Relaxed structures from a DFT study of the aqueous cleavage of the Si-H bond of SiH(GeH3)2-H (a cluster model of SiGe) by F⁻; 3 further explicit waters

They can include metastable forms and fragments. Learned potentials proposed many of the starting structures.

The reactants' complex (1 F, 2 Ge, 14 H, 3 O and 1 Si atoms, charge -1, singlet), relaxed in B3LYP-D4 in a continuum of water:
21
pbc="F F F"
Ge 1.987 -0.919 1.397
Si 0.361 -1.859 -0.081
Ge 0.495 -0.896 -2.263
H 0.616 -3.322 -0.195
F -1.668 1.707 0.349
O -3.025 0.337 -1.37
O 0.664 2.763 -0.064
O -1.358 0.736 2.732
H 2.03 -1.685 2.737
H 1.671 0.558 1.711
H 3.392 -0.983 0.762
H -1.002 -1.681 0.484
H -0.579 -1.493 -3.198
H 1.88 -1.19 -2.879
H 0.302 0.631 -2.221
H -2.471 0.257 -2.16
H -2.476 0.867 -0.724
H -0.233 2.349 0.083
H 1.289 2.098 0.261
H -0.401 0.623 2.828
H -1.474 1.103 1.81

The products' complex (1 F, 2 Ge, 14 H, 3 O and 1 Si atoms, charge -1, singlet), relaxed in B3LYP-D4 in a continuum of water:
21
pbc="F F F"
Ge -1.023 -1.243 -1.072
Si 0.211 0.818 -0.98
Ge -1.925 2.092 -0.351
H -0.789 0.229 3.138
F 1.716 0.002 -1.465
O 1.021 1.267 0.451
O 2.142 -0.84 1.946
O 2.561 -2.35 -0.432
H -0.317 -2.46 -1.73
H -1.414 -1.693 0.358
H -2.362 -1.051 -1.829
H 0.306 1.673 -2.199
H -2.844 2.314 -1.602
H -1.755 3.558 0.19
H -2.935 1.49 0.688
H -1.267 0.479 2.601
H 1.845 -2.985 -0.588
H 2.323 -1.48 1.225
H 1.759 -0.072 1.469
H 0.486 1.786 1.067
H 2.261 -1.532 -0.887

An intermediate (1 F, 2 Ge, 14 H, 3 O and 1 Si atoms, charge -1, singlet), relaxed in B3LYP-D4 in a continuum of water:
21
pbc="F F F"
Ge 3.606 -0.941 0.849
Si 1.584 0.282 -0.032
Ge 0.086 -1.418 0.741
H 1.872 1.464 0.824
F 0.125 1.281 -0.741
O -2.019 1.926 0.72
O -1.579 0.148 -2.571
O -3.778 0.443 -0.796
H 3.688 -1.161 2.399
H 3.867 -2.384 0.299
H 4.97 -0.227 0.549
H 2.11 0.23 -1.423
H -1.426 -1.16 0.532
H 0.292 -1.663 2.257
H 0.411 -2.764 0.047
H -2.16 2.882 0.649
H -1.194 1.748 0.209
H -2.401 0.176 -2.034
H -0.909 0.538 -1.972
H -3.211 0.983 -0.192
H -3.935 -0.383 -0.314
